Relaxed surfaces of CrTe (P42/mmc)

Miller indices refer to the conventional cell with roughly a = 4.1 Å, c = 7.1 Å. A slab's termination, or an adsorbate's site, needn't be the most stable one. Unless it was free, the lattice is the bulk crystal's, which may come from another functional.

A (110) slab (10 Cr and 10 Te atoms, net moment 40 μB), relaxed in r2SCAN:
20
Lattice="5.728 0 0 0 7.3719 0 0 0 28.6" pbc="T T F"
Te 2.855 1.863 8.581
Te 2.855 5.509 8.581
Cr 4.55 3.686 9.448
Cr 4.108 0 10.042
Cr 1.608 3.686 10.159
Te 5.669 1.863 11.417
Te 5.669 5.509 11.417
Cr 1.437 0 12.801
Cr 4.277 3.686 12.919
Te 2.812 1.843 14.3
Te 2.812 5.529 14.3
Cr 4.277 0 15.681
Cr 1.437 3.686 15.799
Te 5.669 1.823 17.183
Te 5.669 5.549 17.183
Cr 1.608 0 18.441
Cr 4.108 3.686 18.558
Cr 4.55 0 19.152
Te 2.855 1.823 20.019
Te 2.855 5.549 20.019

A (102) slab (12 Cr and 12 Te atoms, net moment 48 μB), relaxed in r2SCAN with the first 8 atoms held:
24
Lattice="4.0503 0 0 0 10.9528 0 0 0 29.2735" pbc="T T F"
Te 0 3.207 12.592
Cr 0 5.945 12.592
Te 0 8.683 12.592
Cr 2.025 9.923 13.955
Te 0 0.211 15.318
Cr 0 2.949 15.318
Te 0 5.687 15.318
Cr 2.025 6.928 16.681
Te 0 3.033 7.587
Cr 0 0.331 7.817
Te 2.025 9.382 7.809
Cr 2.025 4.445 8.783
Te 0 6.055 9.823
Cr 0 8.828 9.781
Te 0 0.496 10.408
Cr 2.025 1.912 11.395
Te 0 8.27 17.875
Cr 0 10.949 18.015
Te 0 2.877 18.237
Cr 2.025 4.557 19.52
Cr 2.025 1.513 19.768
Cr 0 8.286 20.517
Te 0 0.048 20.862
Te 0 5.664 20.949

A (201) slab (24 Cr and 24 Te atoms, net moment 96 μB), relaxed in r2SCAN with the first 20 atoms held:
48
Lattice="4.0503 0 0 0 30.5799 0 0 0 25.5087" pbc="T T F"
Te 0 7.813 10.557
Te 0 23.103 10.557
Cr 0 1.945 11.046
Cr 0 17.235 11.046
Te 0 11.367 11.534
Te 0 26.657 11.534
Cr 2.025 13.144 12.022
Cr 2.025 28.434 12.022
Te 0 14.921 12.51
Te 0 30.211 12.51
Cr 0 9.053 12.998
Cr 0 24.343 12.998
Te 0 3.186 13.487
Te 0 18.475 13.487
Cr 2.025 4.963 13.975
Cr 2.025 20.253 13.975
Te 0 6.74 14.463
Te 0 22.03 14.463
Cr 0 0.872 14.951
Cr 0 16.162 14.951
Te 0 12.132 7.391
Te 4.05 27.422 7.391
Cr 2.025 13.817 8.1
Cr 2.025 29.107 8.1
Cr 2.025 2.399 8.516
Cr 2.025 17.689 8.516
Te 0 0.481 8.609
Te 0 15.771 8.609
Cr 4.05 10.177 9.173
Cr 0 25.467 9.173
Te 0 4.178 9.369
Te 0 19.468 9.369
Cr 2.025 6.014 10.125
Cr 2.025 21.304 10.125
Te 0 10.106 15.627
Te 0 25.395 15.627
Cr 2.026 12.006 15.821
Cr 2.025 27.295 15.822
Te 0.001 13.76 16.236
Te 0 29.05 16.235
Te 2.026 2.052 16.709
Cr 0 4.022 16.708
Te 2.025 17.339 16.709
Cr 0 19.309 16.707
Cr 0 7.546 16.926
Cr 0 22.835 16.926
Te 2.025 5.869 17.802
Te 2.025 21.156 17.8
